Relaxed structures from a DFT study of WCl6 adsorbed on bare C54-TiSi2(001)

They can include metastable forms and reference structures, such as a clean host or a free molecule. Learned potentials proposed many of the starting structures, and made any amorphous part.

A slab (6 Cl, 64 Si, 32 Ti and 1 W atoms), relaxed in r2SCAN+rVV10 with the first 48 atoms held:
103
Lattice="12.5473 0 0 -1.763 12.492 0 0 0 27" pbc="T T F"
Si 4.962 0.254 5
Ti 2.242 0.781 5
Si 12.07 1.307 5
Si 9.447 1.816 5
Ti 6.727 2.342 5
Si 4.008 2.869 5
Si 1.384 3.377 5
Ti 11.212 3.904 5
Si 8.493 4.43 5
Si 5.869 4.939 5
Ti 3.15 5.465 5
Si 0.43 5.992 5
Si 10.354 6.5 5
Ti 7.635 7.027 5
Si 4.915 7.553 5
Si 2.292 8.062 5
Ti -0.428 8.588 5
Si 9.4 9.115 5
Si 6.776 9.623 5
Ti 4.057 10.15 5
Si 1.337 10.676 5
Si -1.286 11.184 5
Ti 8.542 11.711 5
Si 5.822 12.238 5
Ti 0 0 7.127
Si 9.828 0.527 7.127
Si 7.204 1.035 7.127
Ti 4.485 1.562 7.127
Si 1.765 2.088 7.127
Si 11.689 2.596 7.127
Ti 8.97 3.123 7.127
Si 6.25 3.65 7.127
Si 3.627 4.158 7.127
Ti 0.907 4.684 7.127
Si 10.735 5.211 7.127
Si 8.112 5.719 7.127
Ti 5.392 6.246 7.127
Si 2.673 6.773 7.127
Si 0.049 7.281 7.127
Ti 9.877 7.808 7.127
Si 7.157 8.334 7.127
Si 4.534 8.842 7.127
Ti 1.815 9.369 7.127
Si -0.905 9.896 7.127
Si 9.019 10.404 7.127
Ti 6.299 10.931 7.127
Si 3.58 11.457 7.127
Si 0.956 11.965 7.127
Si 0.885 1.115 9.234
Ti 2.712 3.124 9.247
Si 0.911 8.294 9.243
Ti 8.078 9.369 9.246
Ti 4.523 12.489 9.248
Si 3.544 0.539 9.302
Ti 10.746 1.57 9.319
Si 8.061 2.056 9.261
Si 5.428 2.543 9.285
Si -0.027 3.67 9.333
Si 9.887 4.186 9.264
Si 4.482 5.184 9.258
Si 1.846 5.683 9.281
Ti 11.663 6.244 9.257
Si 8.935 6.823 9.293
Si 6.307 7.315 9.26
Ti 3.606 7.809 9.341
Si 10.814 8.818 9.329
Si 5.346 9.94 9.293
Si 2.727 10.441 9.289
Ti 0.029 10.918 9.314
Si 9.89 11.41 9.259
Si 7.25 11.919 9.292
Ti 7.181 4.682 9.358
Si -0.486 12.433 11.235
Si 11.236 0.082 11.314
Si 0.536 9.395 11.332
Ti 8.567 0.73 11.403
Si 5.816 1.216 11.443
Si 3.195 1.856 11.377
Si 10.257 3.066 11.381
Si 7.71 3.168 11.39
Ti 4.998 3.858 11.382
Si 2.193 4.405 11.398
Ti 9.379 5.517 11.399
Si 6.654 6.201 11.388
Si 4.126 6.299 11.385
Ti 1.411 6.987 11.4
Si 8.595 8.163 11.439
Ti 5.784 8.63 11.401
Si 3.081 9.285 11.399
Si 7.644 10.586 11.439
Si 4.927 11.274 11.448
Si -0.435 5.025 11.46
Si 11.232 7.469 11.459
Ti 10.426 10.188 11.533
Ti 2.16 11.749 11.537
Ti 0.431 2.312 11.557
Cl 0.514 1.711 13.911
Cl 10.88 10.632 13.871
Cl 1.484 11.819 13.863
W -0.48 12.259 15.32
Cl 2.539 1.285 16.439
Cl 11.905 0.059 16.483
Cl 0.196 10.507 16.603

A slab (6 Cl, 64 Si, 32 Ti and 1 W atoms), relaxed in r2SCAN+rVV10 with the first 48 atoms held:
103
Lattice="12.5473 0 0 -1.763 12.492 0 0 0 27" pbc="T T F"
Si 4.962 0.254 5
Ti 2.242 0.781 5
Si 12.07 1.307 5
Si 9.447 1.816 5
Ti 6.727 2.342 5
Si 4.008 2.869 5
Si 1.384 3.377 5
Ti 11.212 3.904 5
Si 8.493 4.43 5
Si 5.869 4.939 5
Ti 3.15 5.465 5
Si 0.43 5.992 5
Si 10.354 6.5 5
Ti 7.635 7.027 5
Si 4.915 7.553 5
Si 2.292 8.062 5
Ti -0.428 8.588 5
Si 9.4 9.115 5
Si 6.776 9.623 5
Ti 4.057 10.15 5
Si 1.337 10.676 5
Si -1.286 11.184 5
Ti 8.542 11.711 5
Si 5.822 12.238 5
Ti 0 0 7.127
Si 9.828 0.527 7.127
Si 7.204 1.035 7.127
Ti 4.485 1.562 7.127
Si 1.765 2.088 7.127
Si 11.689 2.596 7.127
Ti 8.97 3.123 7.127
Si 6.25 3.65 7.127
Si 3.627 4.158 7.127
Ti 0.907 4.684 7.127
Si 10.735 5.211 7.127
Si 8.112 5.719 7.127
Ti 5.392 6.246 7.127
Si 2.673 6.773 7.127
Si 0.049 7.281 7.127
Ti 9.877 7.808 7.127
Si 7.157 8.334 7.127
Si 4.534 8.842 7.127
Ti 1.815 9.369 7.127
Si -0.905 9.896 7.127
Si 9.019 10.404 7.127
Ti 6.299 10.931 7.127
Si 3.58 11.457 7.127
Si 0.956 11.965 7.127
Ti 10.764 1.563 9.237
Si 0.007 3.604 9.238
Ti 7.198 4.676 9.209
Si 8.966 6.747 9.248
Si 10.803 8.849 9.242
Si 2.749 10.468 9.205
Ti 0.026 10.934 9.242
Si 7.211 11.989 9.25
Si 3.584 0.52 9.292
Si 0.954 0.994 9.277
Si 8.016 2.14 9.314
Si 5.387 2.625 9.257
Ti 2.681 3.119 9.285
Si 9.917 4.115 9.278
Si 4.459 5.202 9.273
Si 1.822 5.758 9.261
Ti 11.665 6.227 9.337
Si 6.325 7.247 9.322
Si 0.841 8.377 9.34
Ti 8.117 9.363 9.331
Si 5.363 9.861 9.28
Si 9.886 11.512 9.288
Ti 3.58 7.839 9.379
Ti 4.547 12.475 9.415
Si 2.147 4.553 11.303
Si 11.182 7.743 11.347
Ti 8.485 0.83 11.431
Si 5.82 1.612 11.418
Si 3.228 1.696 11.386
Ti 0.542 2.316 11.392
Si 10.294 2.785 11.436
Si 7.61 3.503 11.428
Si -0.426 4.666 11.354
Ti 9.482 5.427 11.376
Si 6.75 5.861 11.38
Si 8.611 7.858 11.355
Ti 10.287 10.145 11.358
Si 7.925 11.027 11.376
Ti 2.24 11.609 11.403
Si -0.453 12.18 11.427
Si 11.297 0.418 11.47
Ti 4.87 3.947 11.524
Si 4.018 6.336 11.46
Ti 1.463 7.077 11.518
Si 0.31 9.803 11.533
Si 5.583 10.946 11.451
Ti 5.723 8.374 11.602
Cl 3.255 8.954 11.645
Si 4.406 12.326 12.803
Cl 4.389 4.914 13.751
W 3.671 7.516 13.754
Cl 1.314 6.901 13.897
Cl 6.008 8.136 13.956
Cl 3.043 9.642 14.471
Cl 3.81 6.891 15.995

A slab (6 Cl, 64 Si, 32 Ti and 1 W atoms), relaxed in r2SCAN+rVV10 with the first 48 atoms held:
103
Lattice="12.5473 0 0 -1.763 12.492 0 0 0 27" pbc="T T F"
Si 4.962 0.254 5
Ti 2.242 0.781 5
Si 12.07 1.307 5
Si 9.447 1.816 5
Ti 6.727 2.342 5
Si 4.008 2.869 5
Si 1.384 3.377 5
Ti 11.212 3.904 5
Si 8.493 4.43 5
Si 5.869 4.939 5
Ti 3.15 5.465 5
Si 0.43 5.992 5
Si 10.354 6.5 5
Ti 7.635 7.027 5
Si 4.915 7.553 5
Si 2.292 8.062 5
Ti -0.428 8.588 5
Si 9.4 9.115 5
Si 6.776 9.623 5
Ti 4.057 10.15 5
Si 1.337 10.676 5
Si -1.286 11.184 5
Ti 8.542 11.711 5
Si 5.822 12.238 5
Ti 0 0 7.127
Si 9.828 0.527 7.127
Si 7.204 1.035 7.127
Ti 4.485 1.562 7.127
Si 1.765 2.088 7.127
Si 11.689 2.596 7.127
Ti 8.97 3.123 7.127
Si 6.25 3.65 7.127
Si 3.627 4.158 7.127
Ti 0.907 4.684 7.127
Si 10.735 5.211 7.127
Si 8.112 5.719 7.127
Ti 5.392 6.246 7.127
Si 2.673 6.773 7.127
Si 0.049 7.281 7.127
Ti 9.877 7.808 7.127
Si 7.157 8.334 7.127
Si 4.534 8.842 7.127
Ti 1.815 9.369 7.127
Si -0.905 9.896 7.127
Si 9.019 10.404 7.127
Ti 6.299 10.931 7.127
Si 3.58 11.457 7.127
Si 0.956 11.965 7.127
Si 5.405 2.608 9.237
Ti 7.181 4.674 9.241
Si 4.474 5.203 9.245
Si 1.816 5.736 9.237
Si 0.885 8.338 9.243
Si 3.585 0.51 9.272
Si 0.924 1.079 9.27
Ti 10.749 1.579 9.302
Si 8.046 2.099 9.306
Ti 2.708 3.133 9.295
Si -0.021 3.647 9.297
Si 9.907 4.154 9.268
Ti 11.663 6.259 9.268
Si 8.952 6.756 9.252
Si 6.324 7.258 9.321
Ti 3.589 7.793 9.277
Si 10.787 8.858 9.297
Ti 8.092 9.36 9.333
Si 5.387 9.831 9.259
Si 2.718 10.41 9.276
Ti 0.019 10.937 9.31
Si 9.855 11.496 9.308
Si 7.229 11.933 9.321
Ti 4.517 12.488 9.324
Si 5.821 1.514 11.329
Si 3.26 1.702 11.336
Si 2.187 4.602 11.312
Si 4.119 6.37 11.32
Si 8.561 7.881 11.343
Si 3.053 9.187 11.338
Si 0.484 9.456 11.341
Si 4.98 10.972 11.316
Si -0.447 12.41 11.343
Si 10.237 2.979 11.372
Si 7.626 3.427 11.44
Ti 4.917 3.912 11.384
Si -0.392 4.926 11.372
Ti 9.438 5.462 11.416
Si 6.728 5.896 11.418
Ti 1.354 7.029 11.374
Si 11.158 7.612 11.4
Si 11.289 0.342 11.472
Ti 8.535 0.75 11.476
Ti 10.274 10.209 11.471
Si 7.515 10.65 11.533
Ti 0.541 2.399 11.572
Ti 5.785 8.527 11.583
Ti 2.277 11.703 11.554
W 8.565 11.864 13.383
Cl 8.242 0.445 13.82
Cl 0.727 2.532 13.807
Cl 5.754 8.44 13.834
Cl 10.097 10.077 13.842
Cl 2.363 11.725 13.798
Cl 10.937 0.166 15.472

A slab (6 Cl, 64 Si, 32 Ti and 1 W atoms, net moment 2.3 μB), relaxed in r2SCAN+rVV10 with the first 48 atoms held:
103
Lattice="12.5473 0 0 -1.763 12.492 0 0 0 27" pbc="T T F"
Si 4.962 0.254 5
Ti 2.242 0.781 5
Si 12.07 1.307 5
Si 9.447 1.816 5
Ti 6.727 2.342 5
Si 4.008 2.869 5
Si 1.384 3.377 5
Ti 11.212 3.904 5
Si 8.493 4.43 5
Si 5.869 4.939 5
Ti 3.15 5.465 5
Si 0.43 5.992 5
Si 10.354 6.5 5
Ti 7.635 7.027 5
Si 4.915 7.553 5
Si 2.292 8.062 5
Ti -0.428 8.588 5
Si 9.4 9.115 5
Si 6.776 9.623 5
Ti 4.057 10.15 5
Si 1.337 10.676 5
Si -1.286 11.184 5
Ti 8.542 11.711 5
Si 5.822 12.238 5
Ti 0 0 7.127
Si 9.828 0.527 7.127
Si 7.204 1.035 7.127
Ti 4.485 1.562 7.127
Si 1.765 2.088 7.127
Si 11.689 2.596 7.127
Ti 8.97 3.123 7.127
Si 6.25 3.65 7.127
Si 3.627 4.158 7.127
Ti 0.907 4.684 7.127
Si 10.735 5.211 7.127
Si 8.112 5.719 7.127
Ti 5.392 6.246 7.127
Si 2.673 6.773 7.127
Si 0.049 7.281 7.127
Ti 9.877 7.808 7.127
Si 7.157 8.334 7.127
Si 4.534 8.842 7.127
Ti 1.815 9.369 7.127
Si -0.905 9.896 7.127
Si 9.019 10.404 7.127
Ti 6.299 10.931 7.127
Si 3.58 11.457 7.127
Si 0.956 11.965 7.127
Si 0.888 1.107 9.242
Ti 2.714 3.124 9.25
Si 0.912 8.293 9.241
Ti 8.077 9.369 9.246
Ti 4.525 12.49 9.244
Si 3.549 0.535 9.305
Ti 10.747 1.573 9.328
Si 8.061 2.059 9.26
Si 5.427 2.543 9.287
Si -0.027 3.673 9.324
Si 9.884 4.192 9.258
Si 4.481 5.186 9.259
Si 1.846 5.683 9.279
Ti 11.661 6.245 9.254
Si 8.933 6.824 9.293
Si 6.306 7.316 9.26
Ti 3.607 7.807 9.335
Si 10.812 8.819 9.329
Si 5.346 9.939 9.293
Si 2.727 10.441 9.286
Ti 0.028 10.92 9.322
Si 9.894 11.404 9.259
Si 7.248 11.92 9.292
Ti 7.178 4.684 9.356
Si 11.239 0.072 11.313
Si 0.532 9.391 11.325
Si -0.489 12.436 11.263
Ti 8.566 0.733 11.399
Si 5.82 1.211 11.444
Si 3.189 1.845 11.385
Si 10.23 3.073 11.366
Si 7.689 3.165 11.389
Ti 4.99 3.856 11.384
Si 2.194 4.413 11.392
Si -0.436 5.018 11.449
Ti 9.378 5.519 11.399
Si 6.656 6.202 11.388
Si 4.125 6.304 11.385
Ti 1.408 6.988 11.4
Si 8.594 8.163 11.439
Ti 5.78 8.63 11.403
Si 3.078 9.269 11.387
Si 7.63 10.587 11.436
Si 4.929 11.281 11.446
Si 11.231 7.463 11.457
Ti 10.421 10.187 11.545
Ti 2.174 11.74 11.548
Ti 0.424 2.329 11.553
Cl 0.322 1.842 13.879
Cl 10.873 10.557 13.882
Cl 1.567 11.679 13.857
W -0.492 12.307 15.283
Cl 2.597 1.422 16.182
Cl 11.923 0.127 16.493
Cl 0.212 10.585 16.618

A slab (6 Cl, 64 Si, 32 Ti and 1 W atoms, net moment 2.1 μB), relaxed in rev-vdW-DF2 with the first 48 atoms held:
103
Lattice="12.6175 0 0 -1.7729 12.5619 0 0 0 27.1512" pbc="T T F"
Si 4.99 0.255 5.028
Ti 2.255 0.785 5.028
Si 12.138 1.314 5.028
Si 9.5 1.826 5.028
Ti 6.765 2.355 5.028
Si 4.03 2.885 5.028
Si 1.392 3.396 5.028
Ti 11.275 3.926 5.028
Si 8.541 4.455 5.028
Si 5.902 4.967 5.028
Ti 3.168 5.496 5.028
Si 0.432 6.026 5.028
Si 10.412 6.536 5.028
Ti 7.678 7.066 5.028
Si 4.942 7.595 5.028
Si 2.305 8.107 5.028
Ti -0.43 8.636 5.028
Si 9.453 9.166 5.028
Si 6.814 9.677 5.028
Ti 4.08 10.207 5.028
Si 1.344 10.736 5.028
Si -1.293 11.247 5.028
Ti 8.59 11.777 5.028
Si 5.855 12.306 5.028
Ti 0 0 7.167
Si 9.883 0.53 7.167
Si 7.244 1.041 7.167
Ti 4.51 1.571 7.167
Si 1.775 2.1 7.167
Si 11.755 2.611 7.167
Ti 9.02 3.141 7.167
Si 6.285 3.67 7.167
Si 3.647 4.181 7.167
Ti 0.912 4.71 7.167
Si 10.795 5.24 7.167
Si 8.157 5.751 7.167
Ti 5.422 6.281 7.167
Si 2.688 6.811 7.167
Si 0.049 7.322 7.167
Ti 9.932 7.852 7.167
Si 7.197 8.381 7.167
Si 4.559 8.892 7.167
Ti 1.825 9.421 7.167
Si -0.91 9.951 7.167
Si 9.069 10.462 7.167
Ti 6.334 10.992 7.167
Si 3.6 11.521 7.167
Si 0.961 12.032 7.167
Si 3.58 0.526 9.343
Si 0.889 1.106 9.295
Si 8.104 2.084 9.311
Si 5.447 2.564 9.333
Ti 2.727 3.142 9.316
Si 9.94 4.202 9.314
Si 4.508 5.226 9.313
Si 1.846 5.726 9.323
Ti 11.728 6.278 9.307
Si 8.994 6.844 9.333
Si 6.341 7.344 9.314
Si 0.92 8.351 9.294
Ti 8.12 9.423 9.322
Si 5.383 9.992 9.336
Si 2.738 10.487 9.345
Si 9.946 11.486 9.318
Si 7.278 12.004 9.329
Ti 4.547 12.561 9.301
Ti 10.808 1.581 9.363
Si -0.02 3.691 9.375
Ti 7.216 4.711 9.395
Ti 3.63 7.853 9.377
Si 10.861 8.871 9.376
Ti 0.024 10.979 9.361
Si -0.481 12.484 11.323
Si 11.298 0.11 11.392
Si 3.232 1.808 11.425
Si 10.311 3.05 11.441
Ti 5 3.884 11.434
Si 2.186 4.484 11.447
Ti 1.399 7.04 11.45
Ti 5.827 8.671 11.448
Si 0.532 9.473 11.393
Ti 8.598 0.759 11.451
Si 5.847 1.245 11.502
Si 7.734 3.227 11.451
Si -0.438 5.032 11.515
Ti 9.45 5.532 11.454
Si 6.704 6.21 11.457
Si 4.138 6.368 11.453
Si 11.302 7.515 11.521
Si 8.689 8.132 11.477
Si 3.105 9.288 11.463
Si 7.62 10.736 11.471
Si 4.965 11.311 11.501
Ti 0.442 2.326 11.597
Ti 10.467 10.25 11.583
Ti 2.194 11.799 11.593
Cl 0.565 1.827 13.942
Cl 10.918 10.605 13.911
Cl 1.55 11.826 13.912
W -0.488 12.331 15.344
Cl 11.928 0.1 16.438
Cl 2.56 1.278 16.486
Cl 0.158 10.549 16.629

A slab (6 Cl, 64 Si, 32 Ti and 1 W atoms, net moment 2.1 μB), relaxed in vdW-DF2 with the first 48 atoms held:
103
Lattice="12.8861 0 0 -1.8106 12.8293 0 0 0 27.729" pbc="T T F"
Si 5.096 0.261 5.135
Ti 2.303 0.802 5.135
Si 12.396 1.342 5.135
Si 9.702 1.865 5.135
Ti 6.909 2.405 5.135
Si 4.116 2.946 5.135
Si 1.421 3.468 5.135
Ti 11.515 4.009 5.135
Si 8.722 4.55 5.135
Si 6.028 5.072 5.135
Ti 3.235 5.613 5.135
Si 0.442 6.154 5.135
Si 10.634 6.676 5.135
Ti 7.841 7.217 5.135
Si 5.048 7.757 5.135
Si 2.354 8.28 5.135
Ti -0.44 8.82 5.135
Si 9.654 9.361 5.135
Si 6.959 9.883 5.135
Ti 4.166 10.424 5.135
Si 1.373 10.964 5.135
Si -1.321 11.486 5.135
Ti 8.773 12.027 5.135
Si 5.979 12.568 5.135
Ti 0 0 7.319
Si 10.093 0.541 7.319
Si 7.399 1.063 7.319
Ti 4.606 1.604 7.319
Si 1.813 2.144 7.319
Si 12.005 2.666 7.319
Ti 9.212 3.207 7.319
Si 6.419 3.749 7.319
Si 3.725 4.27 7.319
Ti 0.931 4.811 7.319
Si 11.025 5.352 7.319
Si 8.331 5.873 7.319
Ti 5.538 6.415 7.319
Si 2.745 6.956 7.319
Si 0.05 7.478 7.319
Ti 10.144 8.019 7.319
Si 7.35 8.559 7.319
Si 4.656 9.081 7.319
Ti 1.864 9.622 7.319
Si -0.929 10.163 7.319
Si 9.262 10.685 7.319
Ti 6.469 11.226 7.319
Si 3.677 11.766 7.319
Si 0.982 12.288 7.319
Si 3.715 0.5 9.541
Si 0.899 1.133 9.462
Si 8.274 2.166 9.491
Si 5.56 2.592 9.467
Ti 2.791 3.199 9.516
Si -0.006 3.771 9.51
Si 10.162 4.262 9.501
Si 4.596 5.349 9.489
Si 1.834 5.86 9.511
Si 9.14 6.997 9.509
Si 0.872 8.547 9.513
Si 11.141 9.137 9.507
Ti 8.3 9.632 9.543
Si 5.476 10.158 9.457
Ti 0.033 11.231 9.528
Si 10.134 11.71 9.544
Si 7.466 12.255 9.488
Ti 11.038 1.608 9.555
Ti 7.354 4.832 9.593
Ti 11.928 6.452 9.576
Si 6.512 7.515 9.559
Ti 3.689 7.991 9.557
Si 2.858 10.709 9.589
Ti 4.689 12.79 9.56
Ti 5.108 3.935 11.55
Si 9.911 8.245 11.514
Si -0.495 12.814 11.502
Si 11.485 0.045 11.644
Ti 8.83 0.833 11.606
Si 3.308 1.759 11.603
Si 2.3 4.676 11.639
Ti 9.621 5.594 11.636
Ti 5.571 8.79 11.637
Si 0.568 9.654 11.647
Si 6.893 11.014 11.579
Si 6.093 1.488 11.711
Si 10.497 3.097 11.66
Si 7.924 3.314 11.67
Si -0.469 4.897 11.682
Si 4.318 6.382 11.722
Ti 1.4 7.185 11.661
Si 3.014 9.474 11.742
Ti 0.491 2.417 11.773
Si 6.882 6.483 11.786
Ti 10.947 10.608 11.862
Ti 2.306 12.052 11.852
Si 11.783 7.011 12.532
Si 4.927 12.17 12.483
Cl 0.566 2.022 14.173
Cl 1.576 12.077 14.242
Cl 11.136 10.803 14.265
W -0.491 12.677 15.732
Cl 12.153 0.234 16.736
Cl 2.62 1.438 16.81
Cl 0.142 10.894 17.091

A slab (6 Cl, 64 Si, 32 Ti and 1 W atoms, net moment 2.1 μB), relaxed in optB88-vdW with the first 48 atoms held:
103
Lattice="12.6778 0 0 -1.7814 12.6219 0 0 0 27.2808" pbc="T T F"
Si 5.014 0.257 5.052
Ti 2.265 0.789 5.052
Si 12.195 1.321 5.052
Si 9.545 1.835 5.052
Ti 6.797 2.366 5.052
Si 4.05 2.899 5.052
Si 1.398 3.412 5.052
Ti 11.329 3.945 5.052
Si 8.581 4.476 5.052
Si 5.93 4.99 5.052
Ti 3.183 5.522 5.052
Si 0.434 6.054 5.052
Si 10.462 6.568 5.052
Ti 7.714 7.1 5.052
Si 4.966 7.632 5.052
Si 2.316 8.146 5.052
Ti -0.433 8.677 5.052
Si 9.498 9.21 5.052
Si 6.847 9.723 5.052
Ti 4.099 10.256 5.052
Si 1.351 10.787 5.052
Si -1.299 11.3 5.052
Ti 8.631 11.833 5.052
Si 5.883 12.365 5.052
Ti 0 0 7.201
Si 9.93 0.532 7.201
Si 7.279 1.046 7.201
Ti 4.532 1.578 7.201
Si 1.783 2.11 7.201
Si 11.811 2.623 7.201
Ti 9.063 3.156 7.201
Si 6.315 3.688 7.201
Si 3.665 4.201 7.201
Ti 0.916 4.733 7.201
Si 10.847 5.265 7.201
Si 8.196 5.779 7.201
Ti 5.448 6.311 7.201
Si 2.701 6.843 7.201
Si 0.049 7.357 7.201
Ti 9.98 7.889 7.201
Si 7.231 8.421 7.201
Si 4.581 8.934 7.201
Ti 1.834 9.466 7.201
Si -0.914 9.999 7.201
Si 9.113 10.512 7.201
Ti 6.364 11.045 7.201
Si 3.617 11.576 7.201
Si 0.966 12.089 7.201
Ti 6.349 0 9.329
Si 0.889 1.112 9.332
Si 8.142 2.098 9.349
Ti -0.889 6.304 9.335
Si 0.932 8.393 9.332
Si 3.599 0.52 9.379
Ti 10.863 1.588 9.41
Si 5.474 2.563 9.37
Ti 2.744 3.152 9.37
Si -0.017 3.712 9.418
Si 9.991 4.216 9.352
Ti 7.246 4.739 9.45
Si 4.536 5.247 9.354
Si 1.856 5.751 9.358
Si 9.036 6.875 9.366
Si 6.37 7.383 9.358
Ti 3.656 7.885 9.43
Si 10.915 8.901 9.421
Ti 8.157 9.472 9.388
Si 5.403 10.055 9.374
Si 2.747 10.541 9.385
Ti 0.017 11.028 9.405
Si 9.994 11.537 9.357
Si 7.313 12.069 9.361
Si 11.35 0.083 11.435
Si 0.539 9.508 11.437
Si -0.479 12.561 11.363
Ti 8.645 0.779 11.486
Si 3.284 1.783 11.462
Si 10.354 3.069 11.485
Si 7.782 3.24 11.493
Ti 5.041 3.886 11.457
Si 2.169 4.532 11.488
Ti 9.501 5.549 11.483
Si 6.746 6.292 11.522
Si 4.171 6.35 11.517
Ti 1.409 7.074 11.482
Si 8.828 8.127 11.514
Ti 5.821 8.727 11.47
Si 3.101 9.342 11.503
Si 7.561 10.839 11.507
Si 5.905 1.208 11.58
Ti 0.444 2.341 11.633
Si -0.451 5.074 11.569
Si 11.399 7.497 11.589
Ti 10.542 10.301 11.618
Si 4.952 11.441 11.591
Ti 2.203 11.85 11.644
Cl 0.56 1.866 13.982
Cl 10.947 10.625 13.959
Cl 1.544 11.851 13.972
W -0.515 12.386 15.391
Cl 11.949 0.111 16.454
Cl 2.548 1.279 16.53
Cl 0.113 10.602 16.693

The free adsorbate (6 Cl and 1 W atoms), relaxed in optB88-vdW:
7
pbc="F F F"
W 0 0 0
Cl -0.653 -0.163 2.208
Cl 0.653 0.163 -2.208
Cl 0.386 -2.275 -0.053
Cl 2.179 0.351 0.675
Cl -2.179 -0.351 -0.675
Cl -0.385 2.275 0.052

A slab (6 Cl, 64 Si, 32 Ti and 1 W atoms), relaxed in rev-vdW-DF2 with the first 48 atoms held:
103
Lattice="12.6175 0 0 -1.7729 12.5619 0 0 0 27.1512" pbc="T T F"
Si 4.99 0.255 5.028
Ti 2.255 0.785 5.028
Si 12.138 1.314 5.028
Si 9.5 1.826 5.028
Ti 6.765 2.355 5.028
Si 4.03 2.885 5.028
Si 1.392 3.396 5.028
Ti 11.275 3.926 5.028
Si 8.541 4.455 5.028
Si 5.902 4.967 5.028
Ti 3.168 5.496 5.028
Si 0.432 6.026 5.028
Si 10.412 6.536 5.028
Ti 7.678 7.066 5.028
Si 4.942 7.595 5.028
Si 2.305 8.107 5.028
Ti -0.43 8.636 5.028
Si 9.453 9.166 5.028
Si 6.814 9.677 5.028
Ti 4.08 10.207 5.028
Si 1.344 10.736 5.028
Si -1.293 11.247 5.028
Ti 8.59 11.777 5.028
Si 5.855 12.306 5.028
Ti 0 0 7.167
Si 9.883 0.53 7.167
Si 7.244 1.041 7.167
Ti 4.51 1.571 7.167
Si 1.775 2.1 7.167
Si 11.755 2.611 7.167
Ti 9.02 3.141 7.167
Si 6.285 3.67 7.167
Si 3.647 4.181 7.167
Ti 0.912 4.71 7.167
Si 10.795 5.24 7.167
Si 8.157 5.751 7.167
Ti 5.422 6.281 7.167
Si 2.688 6.811 7.167
Si 0.049 7.322 7.167
Ti 9.932 7.852 7.167
Si 7.197 8.381 7.167
Si 4.559 8.892 7.167
Ti 1.825 9.421 7.167
Si -0.91 9.951 7.167
Si 9.069 10.462 7.167
Ti 6.334 10.992 7.167
Si 3.6 11.521 7.167
Si 0.961 12.032 7.167
Si 3.612 0.516 9.325
Si 0.927 1.079 9.321
Ti 10.812 1.587 9.349
Si 5.43 2.615 9.29
Ti 2.725 3.15 9.344
Si -0.012 3.665 9.349
Si 9.955 4.171 9.32
Ti 7.223 4.699 9.297
Si 4.511 5.237 9.296
Si 1.815 5.763 9.288
Ti 11.726 6.295 9.32
Si 9.008 6.805 9.305
Ti 3.606 7.838 9.327
Si 0.894 8.389 9.294
Si 10.837 8.91 9.348
Si 5.421 9.893 9.31
Si 2.724 10.469 9.329
Si 8.103 2.105 9.353
Si 6.35 7.306 9.368
Ti 8.134 9.413 9.377
Ti 0.02 10.999 9.355
Si 9.915 11.56 9.355
Si 7.266 11.997 9.369
Ti 4.542 12.558 9.369
Si 5.856 1.509 11.401
Si 3.275 1.721 11.403
Si 10.301 2.989 11.448
Ti 4.95 3.933 11.429
Si 2.208 4.621 11.383
Si -0.392 4.957 11.439
Si 4.132 6.41 11.389
Ti 1.362 7.07 11.423
Si 8.613 7.942 11.418
Si 3.07 9.235 11.406
Si 0.486 9.522 11.41
Si 5.003 11.048 11.382
Si -0.447 12.467 11.41
Si 11.345 0.357 11.532
Ti 8.59 0.746 11.527
Si 7.684 3.424 11.5
Ti 9.488 5.495 11.46
Si 6.758 5.947 11.476
Si 11.221 7.657 11.466
Ti 10.33 10.272 11.526
Ti 0.547 2.407 11.62
Ti 5.813 8.584 11.629
Si 7.565 10.684 11.594
Ti 2.288 11.771 11.604
W 8.607 11.927 13.439
Cl 8.272 0.423 13.872
Cl 0.764 2.544 13.857
Cl 5.761 8.492 13.884
Cl 10.18 10.162 13.904
Cl 2.364 11.788 13.853
Cl 10.997 0.201 15.517
